Relaxed crystal structures

Ru3Al2Si2 (I4/mmm), relaxed in r2SCAN:
{"group": "I4/mmm", "cell": {"a": 3.055, "c": 19.589}, "sites": [["Ru", "2a", 0, 0, 0], ["Ru", "4e", 0, 0, 0.1572], ["Al", "4e", 0, 0, 0.4307], ["Si", "4e", 0, 0, 0.287]]}

Ru3Al2Ge2 (I4/mmm), relaxed in r2SCAN:
{"group": "I4/mmm", "cell": {"a": 3.106, "c": 20.053}, "sites": [["Ru", "2a", 0, 0, 0], ["Ru", "4e", 0, 0, 0.151], ["Al", "4e", 0, 0, 0.4326], ["Ge", "4e", 0, 0, 0.2912]]}

MgRu2Ge2 (I4/mmm), relaxed in r2SCAN:
{"group": "I4/mmm", "cell": {"a": 3.194, "c": 14.382}, "sites": [["Mg", "2a", 0, 0, 0], ["Ru", "4e", 0, 0, 0.3802], ["Ge", "4e", 0, 0, 0.1952]]}

Ru2GaAlGe (I4mm), relaxed in r2SCAN:
{"group": "I4mm", "cell": {"a": 3.124, "c": 14.118}, "sites": [["Al", "2a", 0, 0, 0], ["Ru", "2a", 0, 0, 0.6123], ["Ru", "2a", 0, 0, 0.397], ["Ge", "2a", 0, 0, 0.1996], ["Ga", "2a", 0, 0, 0.8088]]}

Ru2GaAlSi (I4mm), relaxed in r2SCAN:
{"group": "I4mm", "cell": {"a": 3.083, "c": 13.952}, "sites": [["Al", "2a", 0, 0, 0], ["Ru", "2a", 0, 0, 0.6165], ["Ru", "2a", 0, 0, 0.3963], ["Si", "2a", 0, 0, 0.1998], ["Ga", "2a", 0, 0, 0.8057]]}

Ru2Ga2Ge (I4mm), relaxed in r2SCAN:
{"group": "I4mm", "cell": {"a": 3.139, "c": 14.115}, "sites": [["Ga", "2a", 0, 0, 0], ["Ru", "2a", 0, 0, 0.6129], ["Ru", "2a", 0, 0, 0.3969], ["Ge", "2a", 0, 0, 0.1999], ["Ga", "2a", 0, 0, 0.8084]]}

Ru2GaAlGe (I4mm), relaxed in r2SCAN-L:
{"group": "I4mm", "cell": {"a": 3.14, "c": 14.174}, "sites": [["Al", "2a", 0, 0, 0], ["Ru", "2a", 0, 0, 0.6117], ["Ru", "2a", 0, 0, 0.3977], ["Ge", "2a", 0, 0, 0.1993], ["Ga", "2a", 0, 0, 0.8086]]}

Ru2GaAlGe (Cmcm), relaxed in r2SCAN-L:
{"group": "Cmcm", "cell": {"a": 4.438, "b": 14.176, "c": 4.441}, "sites": [["Al", "4c", 0, 0.2475, 0.25], ["Ge", "4c", 0, 0.4426, 0.25], ["Ga", "4c", 0, 0.0523, 0.25], ["Ru", "4c", 0, 0.8572, 0.25], ["Ru", "4c", 0, 0.6432, 0.25]]}

Ru2GaAlGe (I41/amd), relaxed in r2SCAN-L:
{"group": "I4_1/amd", "origin": 1, "cell": {"a": 4.439, "c": 28.342}, "sites": [["Ru", "8e", 0, 0, 0.0533], ["Ru", "8e", 0, 0, 0.5537], ["Al", "8e", 0, 0, 0.7488], ["Ge", "8e", 0, 0, 0.8463], ["Ga", "8e", 0, 0, 0.6511]]}

Ru2GaAlGe (I41/amd), relaxed in r2SCAN:
{"group": "I4_1/amd", "origin": 1, "cell": {"a": 4.416, "c": 28.241}, "sites": [["Ru", "8e", 0, 0, 0.0537], ["Ru", "8e", 0, 0, 0.554], ["Al", "8e", 0, 0, 0.7488], ["Ge", "8e", 0, 0, 0.8464], ["Ga", "8e", 0, 0, 0.6512]]}

Ru4GaAl4Ge (Pmma), relaxed in r2SCAN-L:
{"group": "Pmma", "cell": {"a": 4.397, "b": 4.389, "c": 14.297}, "sites": [["Ge", "2e", 0.25, 0, 0.0585], ["Ga", "2f", 0.25, 0.5, 0.9463], ["Ru", "2e", 0.25, 0, 0.8548], ["Ru", "2f", 0.25, 0.5, 0.144], ["Al", "2e", 0.25, 0, 0.2552], ["Al", "2f", 0.25, 0.5, 0.7474], ["Ru", "2e", 0.25, 0, 0.6442], ["Ru", "2f", 0.25, 0.5, 0.3559], ["Al", "2e", 0.25, 0, 0.4463], ["Al", "2f", 0.25, 0.5, 0.5544]]}

Ru4GaAl4Ge (Pmma), relaxed in r2SCAN:
{"group": "Pmma", "cell": {"a": 4.379, "b": 4.37, "c": 14.272}, "sites": [["Ge", "2e", 0.25, 0, 0.0578], ["Ga", "2f", 0.25, 0.5, 0.9466], ["Ru", "2e", 0.25, 0, 0.8564], ["Ru", "2f", 0.25, 0.5, 0.1426], ["Al", "2e", 0.25, 0, 0.2542], ["Al", "2f", 0.25, 0.5, 0.7484], ["Ru", "2e", 0.25, 0, 0.6452], ["Ru", "2f", 0.25, 0.5, 0.355], ["Al", "2e", 0.25, 0, 0.4452], ["Al", "2f", 0.25, 0.5, 0.5555]]}

Ru4GaAl4Ge (Amm2), relaxed in r2SCAN:
{"group": "Amm2", "cell": {"a": 4.404, "b": 4.345, "c": 14.225}, "sites": [["Al", "2a", 0, 0, -0.002], ["Al", "2b", 0.5, 0, 0.5], ["Ge", "2a", 0, 0, 0.1956], ["Al", "2b", 0.5, 0, 0.6967], ["Al", "2a", 0, 0, 0.8065], ["Ga", "2b", 0.5, 0, 0.3045], ["Ru", "2b", 0.5, 0, 0.106], ["Ru", "2b", 0.5, 0, 0.8929], ["Ru", "2a", 0, 0, 0.6085], ["Ru", "2a", 0, 0, 0.3965]]}

Ru4GaAl4Ge (P4mm), relaxed in r2SCAN:
{"group": "P4mm", "cell": {"a": 3.102, "c": 14.169}, "sites": [["Ru", "1a", 0, 0, 0], ["Al", "1b", 0.5, 0.5, 0.093], ["Ru", "1a", 0, 0, 0.2143], ["Ge", "1b", 0.5, 0.5, 0.2972], ["Al", "1a", 0, 0, 0.4055], ["Ru", "1b", 0.5, 0.5, 0.4965], ["Al", "1a", 0, 0, 0.5965], ["Ga", "1b", 0.5, 0.5, 0.7022], ["Ru", "1a", 0, 0, 0.7879], ["Al", "1b", 0.5, 0.5, 0.8982]]}

Ru4GaAl4Ge (Pmm2), relaxed in r2SCAN:
{"group": "Pmm2", "cell": {"a": 4.362, "b": 4.387, "c": 14.204}, "sites": [["Ru", "1a", 0, 0, 0], ["Ru", "1a", 0, 0, 0.212], ["Ru", "1b", 0, 0.5, 0.4988], ["Ru", "1b", 0, 0.5, 0.7106], ["Ru", "1c", 0.5, 0, 0.4987], ["Ru", "1c", 0.5, 0, 0.7131], ["Ru", "1d", 0.5, 0.5, 0.2114], ["Ru", "1d", 0.5, 0.5, 0.9979], ["Ga", "1a", 0, 0, 0.4065], ["Ga", "1a", 0, 0, 0.802], ["Al", "1a", 0, 0, 0.6057], ["Al", "1b", 0, 0.5, 0.1082], ["Al", "1b", 0, 0.5, 0.3004], ["Al", "1c", 0.5, 0, 0.106], ["Al", "1c", 0.5, 0, 0.2999], ["Al", "1c", 0.5, 0, 0.9091], ["Al", "1d", 0.5, 0.5, 0.608], ["Al", "1d", 0.5, 0.5, 0.7998], ["Ge", "1b", 0, 0.5, 0.9104], ["Ge", "1d", 0.5, 0.5, 0.4104]]}
